Relaxed point defects in Ta5Si3N (P63/mcm)

Each is one defect in a periodic cell, named by the atoms that it adds and removes. Nearby atoms may have rearranged, and its site needn't be the most stable one. Unless it was free, the lattice is the bulk crystal's, which may come from another functional.

W in place of one Ta atom (N12Si36Ta59W), relaxed in r2SCAN:
108
Lattice="0 0 10.7518 11.1561 6.441 0 -11.1561 6.441 0" pbc="T T T"
W 0 4.294 0
Ta 7.437 4.294 0.001
N -3.734 6.45 0
N 3.734 6.45 0
Ta -7.43 8.584 0
Ta 0 8.596 0
Ta 7.43 8.584 0
N 0 12.865 0
Ta -0.872 1.513 1.346
Si 1.499 2.621 1.296
Si -2.198 3.832 1.296
Si 5.224 3.832 1.349
Ta -4.586 4.924 1.338
Ta 2.845 4.929 1.346
Ta -9.409 6.448 1.338
Ta -1.972 6.44 1.346
Si 0.699 6.429 1.296
Ta 5.471 6.442 1.348
Si 8.143 6.442 1.349
Ta -4.596 7.958 1.348
Ta 2.839 7.951 1.338
Si -2.212 9.05 1.349
Ta -0.875 11.364 1.348
Si -6.733 6.44 1.352
Si 5.225 9.052 1.352
Si 1.508 10.272 1.352
N 0.005 0.008 2.685
Ta -3.71 2.154 2.687
Ta 3.708 2.151 2.687
Ta -7.437 4.294 2.689
Ta 0 4.294 2.673
Ta 7.437 4.294 2.689
N -3.714 6.433 2.685
N 3.71 6.441 2.685
Ta 0.001 8.577 2.687
Ta 0.877 1.515 4.034
Si -1.502 2.612 4.035
Si -5.225 3.831 4.031
Si 2.208 3.834 4.035
Ta -2.845 4.924 4.034
Ta 4.591 4.926 4.029
Si -8.142 6.442 4.031
Ta -5.469 6.44 4.03
Si -0.706 6.436 4.035
Ta 1.968 6.443 4.034
Si 6.734 6.444 4.028
Ta 9.408 6.443 4.029
Ta -2.843 7.954 4.029
Ta 4.593 7.957 4.03
Si -5.229 9.051 4.028
Si 2.211 9.051 4.031
Si -1.506 10.269 4.028
Ta 0.875 11.367 4.03
N 0 0 5.376
Ta -3.719 2.147 5.376
Ta 3.719 2.147 5.376
Ta -7.437 4.294 5.377
Ta 0 4.294 5.376
Ta 7.437 4.294 5.375
N -3.719 6.441 5.376
N 3.719 6.441 5.376
Ta 0 8.588 5.376
Ta -0.877 1.515 6.718
Si 1.502 2.612 6.717
Si -2.208 3.834 6.717
Si 5.225 3.831 6.721
Ta -4.591 4.926 6.723
Ta 2.845 4.924 6.718
Ta -9.408 6.443 6.723
Si -6.734 6.444 6.724
Ta -1.968 6.443 6.718
Si 0.706 6.436 6.717
Ta 5.469 6.44 6.722
Si 8.142 6.442 6.721
Ta -4.593 7.957 6.722
Ta 2.843 7.954 6.723
Si -2.211 9.051 6.721
Si 5.229 9.051 6.724
Si 1.506 10.269 6.724
Ta -0.875 11.367 6.722
N -0.005 0.008 8.067
Ta -3.708 2.151 8.065
Ta 3.71 2.154 8.065
Ta -7.437 4.294 8.062
Ta 0 4.294 8.078
Ta 7.437 4.294 8.063
N -3.71 6.441 8.067
N 3.714 6.433 8.067
Ta -0.001 8.577 8.065
Ta 0.872 1.513 9.406
Si -5.224 3.832 9.403
Ta -2.845 4.929 9.406
Ta 4.586 4.924 9.414
Si -8.143 6.442 9.403
Ta -5.471 6.442 9.404
Ta 1.972 6.44 9.406
Si 6.733 6.44 9.4
Ta 9.409 6.448 9.414
Ta -2.839 7.951 9.414
Ta 4.596 7.958 9.404
Si 2.212 9.05 9.403
Si -5.225 9.052 9.4
Si -1.508 10.272 9.4
Ta 0.875 11.364 9.404
Si -1.499 2.621 9.456
Si 2.198 3.832 9.456
Si -0.699 6.429 9.456
Ta -7.437 4.294 10.75
